Relaxed structures: amorphous SiO2/HfO2 with an oxide layer of 75% Ge and 25% W

Each slab has the added oxide between SiO2 below and HfO2 above. Learned potentials melted, quenched and relaxed it. DFT then relaxed only its middle, for up to 12 steps.

A slab (Ge6Hf24O114Si24W2), relaxed in r2SCAN:
170
Lattice="10.5 0 0 0 10.5 0 0 0 30" pbc="T T F"
O 0.204 5.249 5.472
O 2.096 7.242 5.606
O 9.776 2.42 5.727
O 10 7.893 5.828
O 7.37 8.236 5.811
O 7.091 1.838 5.873
O 4.869 7.239 5.942
O 8.949 10.359 5.936
Si 0.604 6.722 6.093
Si 10.411 3.842 6.309
Si 8.625 1.405 6.359
Si 8.78 8.806 6.409
O 4.255 3.054 6.478
Si 3.409 7.758 6.45
O 3.461 9.398 6.475
Si 6.324 7.329 6.663
Si 5.748 2.313 6.76
O 1.421 3.504 6.892
O 7.015 5.874 6.853
O 9.135 4.276 7.222
O 5.224 0.851 7.282
Si 2.862 2.906 7.399
Si 3.783 0.12 7.506
O 2.651 1.291 7.468
O 6.499 3.457 7.632
Si 7.624 4.631 7.676
O 0.657 6.54 7.71
O 3.221 7.095 7.929
O 8.755 1.414 8.002
O 6.136 8.044 8.127
O 8.639 8.682 8.058
Si 1.826 6.92 8.752
O 3.176 3.6 8.857
Si 7.291 8.768 9.017
O 3.758 9.966 8.967
O 0.909 0.643 9.196
O 7.843 4.937 9.24
O 1.494 8.505 9.189
Si 9.859 1.324 9.294
O 7.026 10.352 9.265
Si 2.094 9.952 9.6
O 7.2 2.373 9.825
O 9.683 2.883 9.915
O 1.845 6.065 10.097
Si 6.394 1.053 10.211
O 4.83 1.655 10.155
Si 8.191 3.595 10.172
Si 4.001 3.122 10.269
O 9.287 0.316 10.41
O 7.422 7.912 10.357
O 5.132 4.179 10.82
O 9.882 6.638 10.861
O 2.329 10.027 11.207
O 2.846 3.103 11.408
Si 0.874 6.284 11.401
Ge 8.604 7.579 11.573
O 6.993 0.552 11.681
O 7.694 3.987 11.676
Si 8.582 0.155 11.843
Si 6.114 4.004 12.129
O 0.946 4.87 12.168
O 1.292 7.552 12.301
O 8.907 9.139 12.299
Ge 1.92 9.131 12.65
Si 1.995 3.726 12.655
O 5.635 2.601 12.831
O 8 6.582 12.821
O 9.191 1.206 12.906
O 5.655 7.76 13.173
O 1.217 2.494 13.326
O 5.907 5.137 13.253
O 5.162 10.268 13.382
O 0.922 10.138 13.637
O 2.962 4.44 13.742
Si 6.616 6.535 13.659
O 3.174 8.687 13.748
Ge 0.193 1.203 13.819
Si 4.744 8.82 13.988
W 5.877 1.326 14.188
O 7.15 10.468 14.949
O 7.133 2.387 15.059
O 9.262 8.864 15.053
O 6.997 6.796 15.198
O 4.582 1.437 15.28
Ge 3.393 5.026 15.315
O 4.146 6.591 15.282
O 0.633 6.861 15.377
O 10.204 1.452 15.455
O 5.163 8.789 15.618
O 4.684 3.897 15.805
Hf 7.37 8.653 15.924
Hf 8.385 1.257 16.158
W 10.314 8.058 16.264
O 2.222 5.178 16.573
Ge 4.706 7.355 16.822
O 1.004 9.364 16.806
O 8.838 7.372 17.145
O 8.17 10.033 17.304
Ge 4.721 3.215 17.372
O 8.166 2.366 17.724
O 5.306 5.91 17.695
O 6.291 8.143 17.737
O 3.25 7.742 17.82
O 3.993 1.713 17.946
O 3.526 4.074 18.419
O 6.106 3.591 18.486
Hf 2.187 5.831 18.463
O 0.761 7.483 18.57
Hf 1.967 9.299 18.589
O 1.055 0.796 18.677
Hf 7.074 6.073 18.708
O 1.009 4.09 18.761
O 6.527 0.89 18.893
Hf 2.275 2.436 19.021
Si 7.28 2.388 19.141
O 8.566 4.838 19.085
Hf 7.256 9.402 19.076
O 3.454 10.194 19.488
O 8.073 7.528 19.688
O 8.986 9.751 19.993
O 8.771 2.283 20.061
Hf 10.036 4.147 20.136
Hf 4.885 0.816 20.174
Hf 10.199 0.784 20.193
Hf 4.651 4.41 20.228
O 3.216 5.749 20.17
Hf 10.004 7.778 20.197
O 3.597 2.502 20.501
O 6.188 5.712 20.459
O 0.904 9.365 20.491
O 6.275 2.567 20.617
O 0.359 5.966 20.624
O 6.055 9.637 20.642
O 0.856 2.466 20.667
O 4.918 0.728 22.287
O 10.169 0.73 22.286
O 4.918 4.229 22.288
O 10.169 4.228 22.283
O 4.918 7.728 22.285
O 10.168 7.734 22.285
O 2.197 0.733 22.48
O 7.447 0.726 22.485
O 2.197 4.232 22.482
O 7.445 4.225 22.482
O 2.196 7.734 22.477
O 7.446 7.73 22.483
Hf 1.083 2.482 22.768
Hf 6.331 2.476 22.772
Hf 1.082 5.983 22.765
Hf 6.332 5.977 22.77
Hf 1.079 9.483 22.766
Hf 6.332 9.478 22.771
Hf 3.666 0.73 23.872
Hf 8.919 0.728 23.874
Hf 3.668 4.23 23.873
Hf 8.919 4.227 23.869
Hf 3.666 7.731 23.869
Hf 8.919 7.73 23.871
O 4.963 2.478 24.245
O 10.214 2.481 24.242
O 4.965 5.982 24.245
O 10.215 5.982 24.239
O 4.957 9.478 24.239
O 10.21 9.483 24.241
O 2.521 2.482 24.297
O 7.772 2.479 24.299
O 2.522 5.983 24.292
O 7.774 5.977 24.294
O 2.515 9.482 24.296
O 7.767 9.479 24.304

A slab (Ge6Hf24O114Si24W2), relaxed in r2SCAN:
170
Lattice="10.5 0 0 0 10.5 0 0 0 30" pbc="T T F"
O 7.592 0.254 5.505
O 5.003 0.852 5.496
O 8.409 8.034 5.511
O 10.147 10.115 5.731
O 2.281 0.068 5.782
O 4.732 4.597 5.945
O 7.334 5.437 5.883
Si 8.635 9.6 6.033
O 6.743 2.852 6.051
Si 6.46 1.243 6.166
O 3.147 2.494 6.249
O 2.041 4.934 6.219
Si 3.574 0.929 6.294
O 9.927 5.965 6.316
Si 8.407 6.592 6.341
Si 6.264 4.363 6.501
Si 3.355 4.049 6.634
Si 0.918 10.482 6.68
Si 0.693 5.272 7.087
O 0.814 1.424 7.402
O 8.428 9.501 7.642
O 3.861 0.274 7.77
O 6.341 0.931 7.758
O 0.218 3.897 7.751
O 7.872 6.981 7.833
O 5.873 8.886 7.949
O 0.94 9.397 7.884
O 6.105 4.55 8.132
O 3.555 4.084 8.259
O 1.153 6.205 8.314
Si 7.405 8.448 8.338
Si 5.293 10.36 8.41
Si 0.314 2.493 8.492
O 9.287 2.164 8.886
Si 4.897 4.13 9.173
Si 1.304 9.251 9.448
O 2.607 8.227 9.469
Si 1.516 6.987 9.66
O 1.288 2.557 9.785
O 7.632 8.323 9.94
O 0.297 8.05 9.993
O 5.171 10.403 10.008
O 5.243 2.892 10.119
O 4.614 5.443 10.053
O 1.348 0.064 10.352
O 8.156 0.242 10.393
Si 8.752 1.737 10.39
O 1.931 6.088 10.931
Si 1.084 1.529 11.044
O 7.635 2.718 11.038
Si 7.937 9.329 11.153
O 10.005 1.692 11.414
Ge 3.465 5.401 11.358
Si 6.08 2.72 11.502
Si 5.292 10.333 11.618
O 3.167 3.762 11.798
O 6.576 9.431 12.048
O 9.193 8.963 12.138
O 5.573 1.341 12.159
O 3.927 9.711 12.218
O 1.904 1.752 12.385
O 4.635 6.281 12.36
O 5.883 3.914 12.614
O 1.406 8.827 12.616
Si 5.75 5.434 13.12
O 7.204 6.084 13.185
Ge 2.396 3.268 13.335
Si 2.89 9.155 13.31
W 10.355 8.739 13.656
O 2.603 5.18 13.776
O 3.433 7.797 13.98
O 9.526 5.05 14.094
Si 8.342 6.102 14.34
O 8.984 7.584 14.278
O 10.189 10.41 14.265
O 3.63 2.534 14.388
O 0.977 3.244 14.393
O 2.53 10.255 14.448
Si 3.355 6.303 14.607
O 5.051 5.714 14.71
O 5.123 0.104 14.799
O 9.011 2.606 14.779
Si 10.113 3.817 14.998
O 0.849 7.997 14.974
O 7.663 0.187 15.116
Ge 3.568 0.978 15.129
Ge 9.171 0.98 15.303
O 7.592 5.709 15.739
O 2.924 6.494 16.132
W 6.208 10.026 16.164
Ge 5.97 5.524 16.346
O 10.161 4.287 16.544
O 7.359 8.486 16.458
O 3.413 0.994 16.839
O 9.835 0.857 16.868
O 4.901 8.996 16.933
O 5.395 4.046 17.008
Hf 1.446 7.588 17.004
O 10.198 8.503 17.155
O 6.183 0.811 17.348
O 5.591 6.507 17.725
Ge 8.608 8.236 17.665
O 0.812 6.169 18.227
O 2.446 8.853 18.271
O 8.494 6.609 18.417
O 3.143 3.072 18.546
Hf 9.992 4.535 18.516
Hf 4.287 1.232 18.602
O 8.404 3.02 18.566
O 8.264 9.725 18.637
Hf 4.45 8.056 18.708
Hf 9.477 1.188 18.755
O 0.386 2.72 18.788
Hf 4.525 4.576 18.803
O 3.386 6.285 18.825
O 5.5 2.562 19.399
O 5.162 10.073 19.437
O 0.352 0.418 19.912
O 6.046 7.839 19.934
O 6.104 4.901 20.014
Hf 1.922 2.932 20.107
Hf 7.227 3.105 20.156
O 0.726 4.659 20.238
Hf 1.838 6.341 20.156
Hf 7.47 6.427 20.174
Hf 1.744 9.545 20.163
Hf 7.027 9.666 20.232
O 3.03 1.073 20.342
O 0.691 7.957 20.376
O 8.055 1.122 20.462
O 8.588 4.684 20.576
O 3.324 8.128 20.634
O 3.263 4.513 20.653
O 8.372 8.164 20.746
O 2.057 2.847 22.27
O 7.305 2.851 22.281
O 2.054 6.351 22.274
O 7.301 6.353 22.287
O 2.052 9.842 22.27
O 7.3 9.846 22.282
O 4.585 2.847 22.471
O 9.833 2.849 22.475
O 4.584 6.347 22.468
O 9.83 6.348 22.474
O 4.581 9.844 22.476
O 9.829 9.844 22.479
Hf 3.472 1.095 22.753
Hf 8.72 1.096 22.764
Hf 3.47 4.596 22.752
Hf 8.718 4.597 22.767
Hf 3.467 8.095 22.755
Hf 8.714 8.097 22.769
Hf 0.81 2.845 23.858
Hf 6.055 2.845 23.864
Hf 0.805 6.345 23.86
Hf 6.049 6.346 23.868
Hf 0.808 9.842 23.86
Hf 6.054 9.844 23.868
O 2.103 1.093 24.224
O 7.35 1.098 24.235
O 2.103 4.592 24.227
O 7.35 4.593 24.242
O 2.103 8.098 24.234
O 7.35 8.1 24.247
O 4.908 1.097 24.287
O 10.163 1.096 24.287
O 4.907 4.598 24.284
O 10.162 4.599 24.289
O 4.907 8.092 24.287
O 10.161 8.093 24.291

A slab (Ge6Hf24O114Si24W2), relaxed in r2SCAN:
170
Lattice="10.5 0 0 0 10.5 0 0 0 30" pbc="T T F"
O 1.678 7.81 5.361
O 2.26 10.498 5.594
O 1.025 2.388 5.804
O 9.948 6.637 5.827
O 1.518 5.007 5.859
O 4.038 8.484 6.013
O 7.526 5.428 6.132
Si 1.042 6.544 6.143
Si 2.509 8.99 6.119
Si 2.102 1.363 6.469
O 3.497 2.172 6.459
O 5.747 3.474 6.534
O 5.216 6.1 6.494
O 5.687 0.768 6.619
Si 0.705 3.779 6.579
O 9.637 4.157 6.552
Si 9.001 5.64 6.681
Si 6.244 4.941 6.98
Si 4.938 7.596 7.022
Si 4.978 2.168 7.074
O 6.199 8.6 7.294
O 1.365 6.654 7.742
O 2.074 9.091 7.672
Si 6.011 10.142 7.76
O 1.629 1.094 8.018
O 0.963 3.523 8.181
O 8.922 6.267 8.173
O 7.383 0.137 8.428
O 4.189 7.248 8.39
O 9.574 1.588 8.477
O 6.573 4.87 8.587
O 4.911 2.234 8.717
Si 1.471 7.997 8.667
Si 0.591 2.062 8.821
O 4.709 10.22 8.786
O 10.448 8.305 9.094
Si 8.236 1.189 9.296
Si 9.476 7.05 9.434
O 7.38 2.502 9.608
Si 4.431 1.026 9.732
Si 6.894 4.003 9.963
Si 3.923 7.395 10.009
O 2.369 7.862 10.004
O 2.908 0.957 10.276
O 10.327 5.963 10.295
O 8.24 7.558 10.346
O 0.633 2.322 10.388
O 8.793 0.363 10.569
O 8.161 4.566 10.834
O 5.544 3.965 10.877
O 4.088 6.041 10.854
O 4.85 8.411 10.902
O 2.706 3.926 11.01
O 5.28 1.131 11.113
O 0.893 10.204 11.431
Si 1.341 3.223 11.542
Si 4.145 4.559 11.477
Si 9.54 5.17 11.477
Si 2.188 0.647 11.717
Si 9.786 10.361 11.72
Si 8.331 7.637 11.977
O 0.148 4.164 12.109
O 9.18 8.973 12.3
Si 5.442 8.4 12.424
O 1.83 2.031 12.527
O 9.083 6.31 12.546
O 6.825 7.591 12.542
O 3.371 0.035 12.642
Si 4.887 0.684 12.638
O 9.743 1.035 12.838
O 5.797 9.887 12.941
O 4.16 4.426 13.1
O 4.356 7.743 13.46
O 5.097 1.865 13.706
Ge 4.74 3.437 14.444
Ge 9.394 0.65 14.461
O 7.628 0.676 14.48
O 9.997 9.548 14.85
O 2.405 6.242 14.945
O 6.161 4.268 14.989
W 3.428 7.59 15.069
O 9.916 1.85 15.583
O 2.412 8.983 15.574
O 3.796 3.132 15.865
Ge 6.964 0.149 15.973
O 5.555 9.693 16.1
O 8.537 4.138 16.209
O 7.091 6.676 16.275
Ge 6.97 4.95 16.402
O 4.472 7.282 16.478
Ge 9.734 8.99 16.494
O 7.985 9.3 16.669
Ge 8.883 2.563 16.814
O 10.31 7.44 16.93
O 7.375 1.471 17.126
O 3.102 1.053 17.151
Hf 6.241 8.136 17.359
O 0.194 10.171 17.399
Hf 2.195 9.864 17.478
W 3.703 2.767 17.798
O 3.856 4.584 18.031
O 6.5 4.668 18.039
O 9.737 2.474 18.28
O 5.124 2.095 18.633
O 2.464 8.168 18.582
Hf 10.249 6.537 18.73
O 8.165 7.602 18.781
O 5.747 9.569 18.835
O 2.341 2.75 19.01
O 1.449 5.483 19.002
O 5.318 7.033 18.978
O 8.926 5.106 19.114
Hf 3.355 6.234 19.229
O 8.626 10.374 19.191
O 1.735 0.08 19.317
Hf 6.786 0.862 19.332
Hf 10.405 0.899 19.439
Hf 7.063 5.978 19.511
O 7.697 2.26 20.233
O 10.471 7.86 20.157
Hf 1.627 3.947 20.589
Hf 8.617 8.839 20.578
Hf 1.952 9.014 20.624
O 0.124 2.465 20.681
Hf 8.896 3.724 20.681
Hf 5.222 8.675 20.678
O 3.329 4.986 20.847
O 3.459 7.574 20.809
O 6.977 7.623 20.965
O 6.865 10.219 21.047
O 7.218 4.886 21.101
O 0.037 5.023 21.142
O 3.63 10.076 21.069
O 10.441 10.164 21.093
O 1.776 3.764 22.741
O 5.278 3.764 22.743
O 8.778 3.766 22.745
O 1.778 9.014 22.73
O 5.275 9.017 22.731
O 8.778 9.02 22.729
O 1.776 1.04 22.925
O 5.277 1.041 22.929
O 8.777 1.045 22.927
O 1.778 6.288 22.936
O 5.278 6.289 22.934
O 8.778 6.291 22.925
Hf 0.026 5.174 23.225
Hf 3.527 5.174 23.227
Hf 7.028 5.173 23.227
Hf 0.026 10.426 23.212
Hf 3.526 10.425 23.211
Hf 7.027 10.427 23.212
Hf 1.777 2.506 24.321
Hf 5.277 2.506 24.323
Hf 8.777 2.507 24.325
Hf 1.778 7.763 24.317
Hf 5.278 7.763 24.317
Hf 8.778 7.761 24.312
O 0.027 1.357 24.743
O 3.525 1.358 24.741
O 7.027 1.358 24.745
O 0.028 3.8 24.697
O 3.526 3.8 24.696
O 7.026 3.799 24.699
O 0.022 6.612 24.747
O 3.528 6.613 24.75
O 7.031 6.614 24.747
O 0.026 9.052 24.683
O 3.525 9.053 24.684
O 7.024 9.053 24.68

A slab (Ge6Hf24O114Si24W2), relaxed in r2SCAN:
170
Lattice="10.5 0 0 0 10.5 0 0 0 30" pbc="T T F"
O 0.426 2.668 5.403
O 3.056 2.138 5.525
O 5.72 2.302 5.468
O 8.345 2.953 5.556
O 6.562 4.777 6.034
Si 6.883 3.196 6.163
Si 4.426 1.811 6.316
Si 9.728 3.36 6.264
Si 1.737 2.535 6.359
O 10.031 4.957 6.389
O 4.343 6.039 6.358
O 3.531 8.483 6.436
O 1.696 6.511 6.537
O 4.562 0.267 6.692
Si 3.181 6.99 6.938
O 1.871 3.975 7.127
Si 5.746 5.693 7.083
Si 0.891 5.282 7.229
O 1.403 1.349 7.435
O 6.633 6.939 7.571
Si 4.098 9.515 7.559
O 4.299 2.592 7.739
O 6.863 2.815 7.758
O 9.836 2.84 7.818
O 9.449 0.381 8.293
Si 0.095 1.511 8.39
O 5.412 4.876 8.444
O 5.341 8.984 8.448
Si 5.512 3.273 8.558
O 3.284 7.019 8.573
O 7.892 8.933 8.62
O 2.936 9.624 8.711
O 0.522 5.616 8.767
Si 6.588 8.017 8.775
Si 8.509 10.185 9.414
Si 2.774 8.232 9.528
O 7.34 0.689 9.921
O 0.545 1.758 9.936
O 1.254 7.847 9.925
O 5.538 2.682 10.038
Si 0.844 6.282 10.215
O 6.368 7.378 10.242
O 3.841 8.235 10.732
O 9.323 9.622 10.686
Si 6.422 1.619 10.876
O 2.154 5.656 10.967
O 10.094 6.077 11.24
Si 5.163 7.504 11.301
Si 0.53 2.116 11.523
O 5.364 0.643 11.658
O 7.353 2.481 11.84
O 10.321 3.536 11.784
O 4.658 6.096 11.872
O 2.023 2.267 12.144
Si 9.984 9.835 12.142
O 0.873 9.023 12.238
O 10.261 0.923 12.31
Si 3.082 5.909 12.28
Si 9.861 4.955 12.422
O 5.723 8.456 12.538
O 3.349 9.866 12.644
O 8.294 4.756 12.804
O 3.069 4.567 13.145
O 2.63 7.264 13.084
Si 2.181 8.838 13.142
Si 7.532 3.366 13.19
W 5.159 10.069 13.194
O 8.987 9.223 13.26
Si 2.633 3.029 13.434
O 0.213 5.425 13.733
O 6.646 0.25 13.85
O 3.986 2.192 13.838
O 6.046 3.692 13.795
O 8.383 2.446 14.198
O 1.886 9.389 14.617
O 1.598 3.188 14.672
Si 5.089 2.911 14.848
O 7.658 7.254 14.837
Ge 8.785 8.644 14.89
O 4.551 9.649 14.969
Ge 0.735 4.674 15.266
Hf 7.678 1.234 15.558
O 10.228 8.157 15.745
O 5.844 1.831 15.772
O 7.217 4.556 15.895
O 8.037 9.818 15.882
Ge 3.026 9.947 15.852
O 4.218 3.708 15.983
O 9.951 3.845 16.051
O 0.249 0.469 16.165
O 3.015 1.134 16.196
W 7.248 6.2 16.32
O 1.535 5.643 16.486
Ge 0.422 9.362 16.844
Hf 0.113 2.242 17.075
Ge 3.466 2.563 17.121
O 2.163 9.083 17.137
O 5.739 6.536 17.247
O 8.606 1.716 17.254
O 8.615 6.438 17.419
O 1.9 3.175 17.587
O 10.13 9.316 18.428
Hf 1.816 5.318 18.487
O 4.182 2.007 18.612
O 3.694 4.426 18.688
O 7.336 9.479 18.714
O 10.452 4.121 18.764
O 4.211 9.901 18.757
O 0.072 1.409 18.897
Hf 8.648 0.531 19.001
O 6.752 1.455 19.035
O 7.08 4.684 18.982
Hf 5.163 5.705 19.104
O 3.246 6.849 19.115
Hf 9.058 5.54 19.244
O 0.422 6.654 19.283
Ge 5.211 0.677 19.489
Hf 3.693 8.541 20.116
O 5.512 7.324 20.202
Hf 0 8.402 20.228
O 8.671 7.202 20.316
Hf 0.214 2.831 20.397
Hf 3.473 3.087 20.384
Hf 7.009 3.108 20.378
Hf 7.137 8.516 20.35
O 8.731 1.984 20.473
O 1.824 4.463 20.631
O 1.828 9.152 20.63
O 1.953 1.894 20.656
O 5.18 1.936 20.83
O 5.275 4.512 20.8
O 5.46 9.832 20.83
O 8.929 9.762 20.776
O 8.839 4.43 20.877
O 0.092 3.321 22.462
O 3.594 3.322 22.459
O 7.101 3.319 22.462
O 0.091 8.573 22.451
O 3.593 8.574 22.452
O 7.097 8.569 22.454
O 0.091 0.6 22.645
O 3.595 0.6 22.648
O 7.095 0.597 22.643
O 0.09 5.847 22.654
O 3.591 5.846 22.655
O 7.094 5.846 22.654
Hf 1.839 4.732 22.944
Hf 5.342 4.734 22.946
Hf 8.842 4.729 22.949
Hf 1.841 9.985 22.932
Hf 5.343 9.983 22.935
Hf 8.843 9.979 22.931
Hf 0.091 2.064 24.041
Hf 3.594 2.068 24.041
Hf 7.095 2.062 24.041
Hf 0.09 7.321 24.038
Hf 3.59 7.322 24.038
Hf 7.093 7.319 24.04
O 1.844 3.359 24.416
O 5.341 3.36 24.415
O 8.843 3.356 24.424
O 1.839 8.613 24.404
O 5.338 8.614 24.41
O 8.842 8.611 24.41
O 1.842 0.918 24.46
O 5.347 0.918 24.464
O 8.841 0.913 24.462
O 1.839 6.172 24.468
O 5.342 6.174 24.468
O 8.84 6.17 24.471

A slab (Ge6Hf24O114Si24W2), relaxed in r2SCAN:
170
Lattice="10.5 0 0 0 10.5 0 0 0 30" pbc="T T F"
O 8.34 2.939 5.374
O 9.342 5.638 5.613
O 2.795 9.296 5.804
O 0.24 7.899 5.937
O 4.373 0.968 5.962
O 0.444 3.66 5.972
Si 9.357 4.074 6.06
O 2.63 5.498 6.078
O 7.881 7.636 6.334
O 5.598 9.187 6.384
O 5.832 3.13 6.502
Si 9.432 7.019 6.481
Si 4.148 9.952 6.509
O 2.979 3.093 6.579
Si 1.805 4.212 6.704
O 5.072 6.774 6.671
Si 1.552 8.604 6.677
Si 4.413 2.364 6.81
Si 7.42 2.819 6.782
Si 6.339 7.835 6.948
Si 3.541 6.37 7.127
O 8.438 3.956 7.458
O 2.469 7.542 7.541
O 0.802 9.751 7.54
O 7.462 1.465 7.715
O 9.897 6.681 8.021
O 3.784 10.035 8.102
O 1.189 4.68 8.161
O 4.423 2.023 8.398
O 3.766 5.393 8.401
O 6.7 7.83 8.526
Si 0.62 0.262 8.78
O 9.77 1.144 8.766
O 1.883 1.278 8.78
Si 3.447 0.871 8.963
Si 0.252 5.694 9.021
Si 8.202 1.289 9.17
O 7.722 2.635 9.945
O 9.662 4.859 9.895
Si 4.307 5.281 9.946
O 5.854 5.748 9.871
Si 6.58 7.196 10
O 0.687 9.843 10.109
O 7.974 0.072 10.218
O 1.088 6.501 10.151
O 3.786 0.502 10.47
O 4.119 3.759 10.517
O 8.029 6.84 10.588
O 5.856 8.26 10.974
Si 8.839 5.548 11.113
O 3.738 6.247 11.149
Si 7.536 2.923 11.53
Si 0.715 9.677 11.71
Si 8.327 0.202 11.829
Si 0.843 6.644 11.769
O 7.975 4.429 11.872
Si 3.453 0.397 12.037
O 6.022 2.776 12.035
Si 4.476 3.196 12.024
O 1.093 8.182 12.141
O 8.42 1.769 12.246
O 9.869 6.167 12.173
O 1.892 0.098 12.337
O 9.737 10.041 12.256
Si 5.861 8.994 12.426
O 3.697 1.897 12.597
O 4.429 9.746 12.613
O 7.088 10.024 12.555
O 1.787 5.708 12.677
Si 3.387 5.825 12.701
O 4.09 4.408 13.012
O 6.218 7.901 13.567
O 3.761 6.855 13.902
Ge 5.303 6.999 14.725
O 9.219 7.456 14.654
O 0.643 2.034 14.759
O 5.886 5.359 14.817
O 5.656 0.005 14.997
O 10.488 4.966 15.137
O 0.661 9.575 15.242
O 5.117 2.878 15.34
O 7.882 2.998 15.317
O 2.993 0.679 15.643
Ge 1.247 0.655 15.72
Ge 4.652 1.247 15.696
Ge 9.374 6.148 15.841
Ge 9.715 8.749 15.751
W 6.629 4.009 15.898
W 0.516 3.419 16.048
O 8.337 9.691 16.167
O 5.494 7.828 16.264
O 7.902 5.456 16.384
O 2.122 3.722 16.502
Hf 6.43 9.58 16.583
O 10.078 7.439 16.998
O 0.433 1.248 17.142
O 5.334 0.78 17.304
O 10.015 3.817 17.458
O 6.221 3.702 17.617
O 6.443 9.362 18.709
O 1.137 5.925 19.027
O 3.941 5.968 19.039
O 1.167 9.443 18.953
O 9.206 9.486 19.001
O 9.17 5.963 19.123
O 3.966 9.406 19.121
O 1.168 2.537 19.169
O 4.17 2.452 19.153
O 6.39 5.984 19.179
Hf 5.096 0.616 19.326
Hf 0.049 0.749 19.272
Hf 5.193 4.308 19.326
Hf 10.481 7.683 19.273
O 9.059 2.41 19.363
Hf 5.207 7.666 19.444
Hf 10.453 4.223 19.466
O 6.812 0.961 20.378
O 6.79 3.805 20.509
Hf 2.529 5.954 20.545
Hf 2.496 9.437 20.547
Hf 7.915 9.502 20.477
Hf 2.598 2.489 20.579
Hf 7.859 5.962 20.56
Ge 7.938 2.407 20.731
O 1.452 0.699 20.767
O 1.405 7.703 20.781
O 6.679 7.839 20.796
O 1.462 4.234 20.912
O 3.956 0.677 21.025
O 3.99 4.245 21.017
O 3.951 7.67 21.026
O 9.197 7.743 20.956
O 9.228 0.62 21.059
O 9.184 4.271 21.088
O 2.796 2.457 22.682
O 8.048 2.456 22.672
O 2.797 5.956 22.683
O 8.048 5.956 22.672
O 2.796 9.458 22.683
O 8.047 9.458 22.673
O 0.075 2.454 22.873
O 5.322 2.452 22.878
O 0.075 5.954 22.871
O 5.322 5.951 22.876
O 0.074 9.452 22.874
O 5.322 9.452 22.878
Hf 4.209 0.703 23.169
Hf 9.461 0.703 23.157
Hf 4.209 4.202 23.169
Hf 9.461 4.203 23.157
Hf 4.21 7.702 23.168
Hf 9.462 7.702 23.157
Hf 1.544 2.452 24.265
Hf 6.798 2.451 24.259
Hf 1.543 5.952 24.265
Hf 6.798 5.951 24.258
Hf 1.544 9.451 24.265
Hf 6.798 9.451 24.259
O 2.838 0.706 24.642
O 8.091 0.705 24.63
O 2.838 4.202 24.641
O 8.091 4.204 24.628
O 2.839 7.705 24.639
O 8.09 7.704 24.627
O 0.398 0.702 24.685
O 5.651 0.701 24.69
O 0.397 4.204 24.687
O 5.651 4.202 24.69
O 0.397 7.701 24.687
O 5.651 7.701 24.69
